Relaxed structures from a DFT study of Si on Zr's site paired with one Zr vacancy in ZrSi (Cmcm)

They can include metastable forms and reference structures, such as a clean host or a free molecule. Learned potentials proposed many of the starting structures, and made any amorphous part.

A periodic cell (Si49Zr46), relaxed in r2SCAN:
95
Lattice="-7.5379 9.9448 0 7.5379 9.9448 0 7.5379 0 -11.2805" pbc="T T T"
Si 1.913 10.739 -10.35
Zr 5.647 3.538 -10.328
Zr 9.429 3.549 -10.339
Si 3.765 5.749 -10.32
Si 7.534 5.751 -10.32
Zr 3.771 8.509 -10.331
Zr 7.537 8.516 -10.349
Zr 11.299 8.507 -10.339
Si 5.651 10.743 -10.341
Si 9.408 10.737 -10.349
Si 13.18 10.73 -10.336
Zr 5.647 13.499 -10.309
Zr 9.412 13.494 -10.33
Si 3.75 15.684 -10.338
Si 7.552 15.695 -10.335
Zr 7.541 18.465 -10.319
Si 5.654 9.185 -8.459
Si 9.418 9.189 -8.462
Zr 0.005 11.388 -8.464
Zr 7.538 11.397 -8.455
Zr 11.303 11.387 -8.45
Zr 5.649 16.369 -8.458
Si 3.77 4.201 -8.437
Si 7.536 4.192 -8.442
Zr 1.885 6.434 -8.444
Zr 5.653 6.418 -8.431
Zr 9.412 6.426 -8.447
Si 1.902 9.21 -8.438
Zr 3.768 11.39 -8.449
Si 3.747 14.148 -8.439
Si 7.545 14.152 -8.444
Si 5.638 19.139 -8.443
Si 3.758 5.733 -6.551
Si 7.539 5.749 -6.556
Zr 0.009 8.498 -6.586
Zr 3.781 8.503 -6.564
Zr 7.538 8.514 -6.574
Si 5.653 10.726 -6.573
Si 9.435 10.73 -6.568
Zr 5.649 13.48 -6.566
Si 3.753 15.684 -6.569
Si 7.537 15.691 -6.57
Zr 3.75 18.441 -6.576
Zr 1.901 3.545 -6.55
Zr 5.653 3.535 -6.546
Si -1.803 10.72 -6.537
Si 1.807 10.743 -6.521
Zr 1.854 13.488 -6.545
Zr 3.808 1.452 -4.675
Si 0.002 4.198 -4.691
Zr 1.878 6.426 -4.687
Zr 5.655 6.435 -4.687
Si -1.866 9.112 -4.738
Si 1.87 9.184 -4.699
Si 5.657 9.185 -4.687
Si 9.425 9.187 -4.692
Zr 3.783 11.388 -4.692
Zr 7.539 11.397 -4.691
Si 3.746 14.127 -4.684
Zr 5.637 16.335 -4.698
Zr 1.876 16.375 -4.679
Si 3.834 4.208 -4.626
Si -0.057 14.148 -4.644
Si -1.655 12.791 -3.273
Si -1.825 10.532 -2.859
Si 1.802 10.745 -2.878
Si 1.899 0.797 -2.816
Zr 1.867 3.547 -2.801
Si -0.007 5.734 -2.812
Si 3.776 5.769 -2.8
Zr -3.776 8.485 -2.825
Zr 0.004 8.472 -2.819
Zr 3.763 8.517 -2.815
Zr 7.555 8.525 -2.804
Si 5.652 10.729 -2.809
Zr 1.873 13.482 -2.789
Zr 5.647 13.477 -2.808
Si -0.019 15.724 -2.795
Si 3.761 15.677 -2.81
Si 1.883 9.212 -0.957
Zr -3.724 11.404 -0.973
Zr -0.048 11.415 -0.99
Si -3.685 14.157 -0.977
Si -0.087 14.167 -0.958
Zr 0.002 1.454 -0.933
Si -0.001 4.205 -0.923
Zr -1.888 6.409 -0.925
Zr 1.866 6.437 -0.932
Si -1.892 9.149 -0.92
Si -5.641 9.193 -0.931
Si 5.653 9.186 -0.93
Zr 3.76 11.389 -0.941
Si 3.755 14.146 -0.927
Zr -1.887 16.385 -0.914
Zr 1.898 16.379 -0.93
